Relaxed structures: Pm-3m TmTl(110) on Pnma Sr2Si(100)

5 cells of TmTl(110) on 2 of Sr2Si(100), with [1-10] along [010]; the film is strained by +3.1% and −2.3% in the plane and −1.3% along its normal. The learned potential PET-MAD placed the film on the substrate, for up to three pairs of terminations. DFT then relaxed up to 6 Å on each side of the interface, with the rest of the substrate held and the rest of the film rigid, and the same atoms of each slab alone.

The interface (24 Si, 48 Sr, 25 Tl and 25 Tm atoms), relaxed in r2SCAN+rVV10:
122
Lattice="5.1204 0 0 0 19.1197 0 0 0 50.4" pbc="T T F"
Sr 1.281 7.679 7.027
Sr 1.281 17.239 7.027
Sr 1.278 3.753 7.52
Sr 1.278 13.313 7.52
Si 3.845 5.834 8.29
Si 3.845 15.394 8.29
Si 1.282 0.947 8.713
Si 1.282 10.506 8.713
Sr 3.843 8.96 9.37
Sr 3.843 18.52 9.37
Sr 3.846 3.102 10.351
Sr 3.846 12.662 10.351
Sr 1.287 6.441 10.695
Sr 1.287 16.001 10.695
Sr 1.279 0.728 11.865
Sr 1.279 10.287 11.865
Si 1.28 3.799 12.63
Si 3.84 8.579 12.573
Si 1.28 13.358 12.63
Si 3.84 18.139 12.573
Sr 3.84 5.524 13.395
Sr 3.84 15.084 13.395
Sr 3.84 1.676 14.469
Sr 3.84 11.236 14.469
Sr 1.28 7.883 14.779
Sr 1.28 17.443 14.779
Sr 1.28 4.036 15.854
Sr 1.28 13.595 15.854
Si 3.84 5.761 16.619
Si 3.84 15.321 16.619
Si 1.28 0.981 16.675
Si 1.28 10.541 16.675
Sr 3.84 8.816 17.44
Sr 3.84 18.375 17.44
Sr 3.84 3.103 18.515
Sr 3.84 12.663 18.515
Sr 1.28 6.456 18.824
Sr 1.28 16.016 18.824
Sr 1.28 0.744 19.899
Sr 1.28 10.304 19.899
Si 1.28 3.799 20.721
Si 3.84 8.579 20.664
Si 1.28 13.358 20.721
Si 3.84 18.139 20.664
Sr 3.84 5.524 21.485
Sr 3.84 15.084 21.485
Sr 3.84 1.676 22.56
Sr 3.84 11.236 22.56
Sr 1.28 7.883 22.87
Sr 1.28 17.443 22.87
Sr 1.28 4.036 23.944
Sr 1.28 13.595 23.944
Si 3.84 5.761 24.709
Si 3.84 15.321 24.709
Si 1.28 0.981 24.766
Si 1.28 10.541 24.766
Sr 3.848 8.788 25.348
Sr 3.823 18.382 25.58
Sr 3.863 12.541 26.544
Sr 3.802 3.229 26.592
Sr 1.283 6.486 27.018
Sr 1.377 15.94 27.012
Sr 1.327 10.09 27.937
Sr 1.163 0.69 28.014
Si 3.887 8.539 28.322
Si 1.274 3.798 28.946
Si 3.61 18.162 28.885
Si 1.396 13.213 29.12
Sr 3.976 15.151 29.671
Sr 3.863 5.908 29.868
Sr 3.835 2.194 30.16
Sr 3.924 11.194 30.154
Tm 1.774 17.941 31.343
Tm 1.42 13.921 32.109
Tl 3.937 8.401 32.255
Tm 1.372 2.639 32.688
Tl 4.134 16.135 32.738
Tl 4.151 0.435 32.81
Tl 3.919 4.545 32.897
Tm 1.369 6.559 32.866
Tm 1.383 10.143 32.968
Tl 3.972 12.236 33.053
Tl 1.402 16.028 35.093
Tl 1.4 0.555 35.231
Tm 3.959 2.507 35.364
Tl 1.408 4.465 35.433
Tm 3.958 6.474 35.401
Tl 1.397 8.329 35.396
Tm 3.956 10.229 35.441
Tl 1.4 12.297 35.391
Tm 3.957 14.204 35.392
Tm 3.942 17.854 35.388
Tl 3.968 0.692 37.958
Tm 1.408 2.603 37.958
Tl 3.968 4.516 37.958
Tm 1.408 6.428 37.958
Tl 3.968 8.339 37.958
Tm 1.408 10.251 37.958
Tl 3.968 12.163 37.958
Tm 1.408 14.075 37.958
Tl 3.968 15.987 37.958
Tm 1.408 17.899 37.958
Tl 1.41 0.691 40.631
Tm 3.966 2.603 40.598
Tl 1.41 4.515 40.631
Tm 3.966 6.427 40.598
Tl 1.41 8.339 40.631
Tm 3.966 10.251 40.598
Tl 1.41 12.162 40.631
Tm 3.966 14.075 40.598
Tl 1.41 15.986 40.631
Tm 3.966 17.899 40.598
Tm 1.399 2.594 43.327
Tm 1.399 6.418 43.327
Tm 1.399 10.242 43.327
Tm 1.399 14.066 43.327
Tm 1.399 17.89 43.327
Tl 3.957 0.682 43.35
Tl 3.957 4.506 43.35
Tl 3.957 8.33 43.35
Tl 3.957 12.154 43.35
Tl 3.957 15.977 43.35

The strained slab of Pm-3m TmTl(110) alone (25 Tl and 25 Tm atoms), relaxed in r2SCAN+rVV10:
50
Lattice="5.1204 0 0 0 19.1197 0 0 0 24" pbc="T T F"
Tl 3.96 0.701 6.69
Tl 3.96 4.526 6.686
Tl 3.96 8.348 6.686
Tl 3.96 12.173 6.69
Tl 3.96 15.997 6.686
Tm 1.4 2.615 6.799
Tm 1.4 6.438 6.798
Tm 1.4 10.259 6.799
Tm 1.4 14.086 6.8
Tm 1.4 17.908 6.8
Tl 1.403 0.704 9.418
Tm 3.963 2.617 9.407
Tl 1.403 4.529 9.417
Tm 3.963 6.44 9.406
Tl 1.403 8.351 9.418
Tm 3.963 10.263 9.407
Tl 1.403 12.175 9.418
Tm 3.963 14.088 9.407
Tl 1.403 16 9.418
Tm 3.963 17.912 9.407
Tl 3.965 0.706 12.004
Tm 1.405 2.618 12.004
Tl 3.965 4.53 12.004
Tm 1.405 6.442 12.004
Tl 3.965 8.354 12.004
Tm 1.405 10.266 12.004
Tl 3.965 12.178 12.004
Tm 1.405 14.09 12.004
Tl 3.965 16.002 12.004
Tm 1.405 17.914 12.004
Tm 3.963 2.618 14.644
Tm 3.963 6.442 14.644
Tm 3.963 10.266 14.644
Tm 3.963 14.09 14.644
Tm 3.963 17.914 14.644
Tl 1.407 0.706 14.677
Tl 1.407 4.529 14.677
Tl 1.407 8.353 14.677
Tl 1.407 12.177 14.677
Tl 1.407 16.001 14.677
Tl 3.954 0.697 17.396
Tm 1.396 2.609 17.373
Tl 3.954 4.521 17.396
Tm 1.396 6.433 17.373
Tl 3.954 8.344 17.396
Tm 1.396 10.257 17.373
Tl 3.954 12.168 17.396
Tm 1.396 14.081 17.373
Tl 3.954 15.992 17.396
Tm 1.396 17.905 17.373
